Relaxed crystal structures

Cr(BF4)F2 (P-42m), relaxed in r2SCAN+U:
{"group": "P-42m", "cell": {"a": 3.812, "c": 5.974}, "sites": [["Cr", "1a", 0, 0, 0], ["B", "1c", 0, 0, 0.5], ["F", "2e", 0.5, 0, 0], ["F", "4n", 0.2024, 0.2024, 0.3539]]}

Cr(BF4)F2 (C2/m), relaxed in r2SCAN+U:
{"group": "C2/m", "cell": {"a": 7.51, "b": 7.158, "c": 7.304, "beta": 98.81}, "sites": [["Cr", "4e", 0.25, 0.25, 0], ["B", "4i", 0.2362, 0.5, 0.3533], ["F", "4i", 0.2767, 0.5, 0.9209], ["F", "4g", 0, 0.2883, 0], ["F", "8j", 0.3026, 0.3375, 0.2544], ["F", "4i", 0.0558, 0.5, 0.3224], ["F", "4i", 0.3195, 0.5, 0.5279]]}

Cr(BF4)F2 (P-1), relaxed in r2SCAN+U:
{"group": "P-1", "cell": {"a": 4.921, "b": 5.284, "c": 39.978, "alpha": 87.2, "beta": 84.5, "gamma": 89.47}, "sites": [["Cr", "1a", 0, 0, 0], ["Cr", "1e", 0.5, 0.5, 0], ["Cr", "2i", -0.0681, 0.027, 0.0904], ["Cr", "2i", 0.4313, 0.5278, 0.0905], ["Cr", "2i", -0.1328, 0.0573, 0.1806], ["Cr", "2i", 0.3687, 0.5518, 0.1807], ["B", "2i", 0.6255, 0.3279, 0.2474], ["B", "2i", -0.0349, 0.9737, 0.3298], ["B", "2i", 0.4536, 0.4998, 0.3459], ["B", "2i", 0.3563, 0.9549, 0.4391], ["B", "2i", 0.8485, 0.4183, 0.4544], ["F", "2i", 0.3047, 0.1909, 0.0111], ["F", "2i", 0.8232, 0.3099, 0.9882], ["F", "2i", 0.8381, 0.0171, 0.0452], ["F", "2i", 0.5929, 0.5102, 0.0453], ["F", "2i", 0.7363, 0.7183, 0.1015], ["F", "2i", 0.1264, 0.3366, 0.0795], ["F", "2i", 0.2547, 0.8371, 0.0783], ["F", "2i", 0.6082, 0.2173, 0.1022], ["F", "2i", 0.2682, 0.5505, 0.1357], ["F", "2i", 0.0294, 0.0328, 0.1356], ["F", "2i", 0.1698, 0.2477, 0.1912], ["F", "2i", 0.5665, 0.8593, 0.1703], ["F", "2i", 0.6884, 0.3618, 0.1665], ["F", "2i", 0.0528, 0.7532, 0.1937], ["F", "2i", 0.6805, 0.1083, 0.2247], ["F", "2i", 0.4871, 0.5227, 0.2254], ["F", "2i", 0.4455, 0.2494, 0.2724], ["F", "2i", -0.1371, 0.4262, 0.2534], ["F", "2i", -0.0789, 0.9544, 0.2983], ["F", "2i", 0.1596, 0.12, 0.3383], ["F", "2i", -0.1876, 0.8448, 0.3536], ["F", "2i", 0.3351, 0.6382, 0.323], ["F", "2i", 0.6681, 0.3608, 0.3363], ["F", "2i", 0.3604, 0.5038, 0.3776], ["F", "2i", 0.3113, 0.9914, 0.4075], ["F", "2i", 0.2022, 1.0697, 0.4627], ["F", "2i", 0.5562, 0.8058, 0.4479], ["F", "2i", 1.0573, 0.567, 0.4446], ["F", "2i", 0.7283, 0.3, 0.4315], ["F", "2i", 0.7602, 0.3867, 0.4862]]}

Cr(BF4)F2 (P2/c), relaxed in r2SCAN+U:
{"group": "P2/c", "cell": {"a": 3.826, "b": 3.82, "c": 11.88, "beta": 105.05}, "sites": [["Cr", "2a", 0, 0, 0], ["B", "2e", 0, 0.2494, 0.25], ["F", "2d", 0.5, 0, 0], ["F", "2c", 0, 0.5, 0], ["F", "4g", 0.1274, 0.0107, 0.1707], ["F", "4g", 0.7202, 0.433, 0.1852]]}

Cr(BF4)F2 (P21/m), relaxed in r2SCAN+U:
{"group": "P2_1/m", "cell": {"a": 5.45, "b": 5.87, "c": 7.152, "beta": 109.21}, "sites": [["Cr", "2a", 0, 0, 0], ["B", "2e", 0.2677, 0.25, 0.4017], ["F", "2e", 0.7654, 0.25, -0.0236], ["F", "2e", 0.2112, 0.25, 0.973], ["F", "4f", 0.1261, 0.0516, 0.2831], ["F", "2e", 0.2289, 0.25, 0.5759], ["F", "2e", 0.5126, 0.25, 0.3992]]}

Cr(BF4)F2 (R3m), relaxed in r2SCAN+U:
{"group": "R3m", "cell": {"a": 7.118, "c": 22.686}, "sites": [["Cr", "9b", 0.8336, 0.1664, 0.1667], ["B", "3a", 0, 0, 0.2715], ["B", "3a", 0, 0, 0.7279], ["B", "3a", 0, 0, 0.9954], ["F", "3a", 0, 0, 0.3293], ["F", "3a", 0, 0, 0.6706], ["F", "3a", 0, 0, 0.0578], ["F", "9b", 0.8929, 0.1071, 0.9753], ["F", "9b", 0.1295, 0.8705, 0.1508], ["F", "9b", 0.8737, 0.1263, 0.8506], ["F", "9b", 0.2254, 0.7746, 0.9135], ["F", "9b", 0.7749, 0.2251, 0.0864]]}

Cr(BF4)F2 (P-1), relaxed in r2SCAN+U:
{"group": "P-1", "cell": {"a": 4.847, "b": 5.335, "c": 7.328, "alpha": 85.33, "beta": 91.43, "gamma": 87.6}, "sites": [["Cr", "1a", 0, 0, 0], ["Cr", "1e", 0.5, 0.5, 0], ["B", "2i", 0.8402, 0.2577, 0.3581], ["F", "2i", 0.3059, 0.1995, 0.0488], ["F", "2i", 0.7956, 0.2999, 0.9125], ["F", "2i", 0.8472, 0.0419, 0.2379], ["F", "2i", 0.6717, 0.4555, 0.2424], ["F", "2i", 0.703, 0.1894, 0.5073], ["F", "2i", 0.0969, 0.3361, 0.3763]]}

Cr(BF4)F2 (P-1), relaxed in r2SCAN+U:
{"group": "P-1", "cell": {"a": 4.875, "b": 5.319, "c": 15.003, "alpha": 89.52, "beta": 88.66, "gamma": 88.53}, "sites": [["Cr", "2i", 0.2482, 0.2753, 0.1195], ["Cr", "2i", 0.2526, 0.2208, 0.8812], ["B", "2i", 0.1762, 0.642, 0.4162], ["B", "2i", 0.4402, 0.9241, 0.7061], ["F", "2i", 0.094, 0.74, 0.4928], ["F", "2i", 0.0154, 0.6573, 0.3469], ["F", "2i", 0.0584, 0.9731, 0.1444], ["F", "2i", 0.0617, 0.52, 0.8447], ["F", "2i", 0.117, 0.2678, 0.0004], ["F", "2i", 0.1919, 0.8314, 0.6968], ["F", "2i", 0.4108, 0.0152, 0.3663], ["F", "2i", 0.3932, 0.2583, 0.2386], ["F", "2i", 0.4122, 0.5184, 0.4093], ["F", "2i", 0.4394, 0.5783, 0.0933], ["F", "2i", 0.4177, 0.1533, 0.7643], ["F", "2i", 0.4367, 0.9182, 0.9187]]}
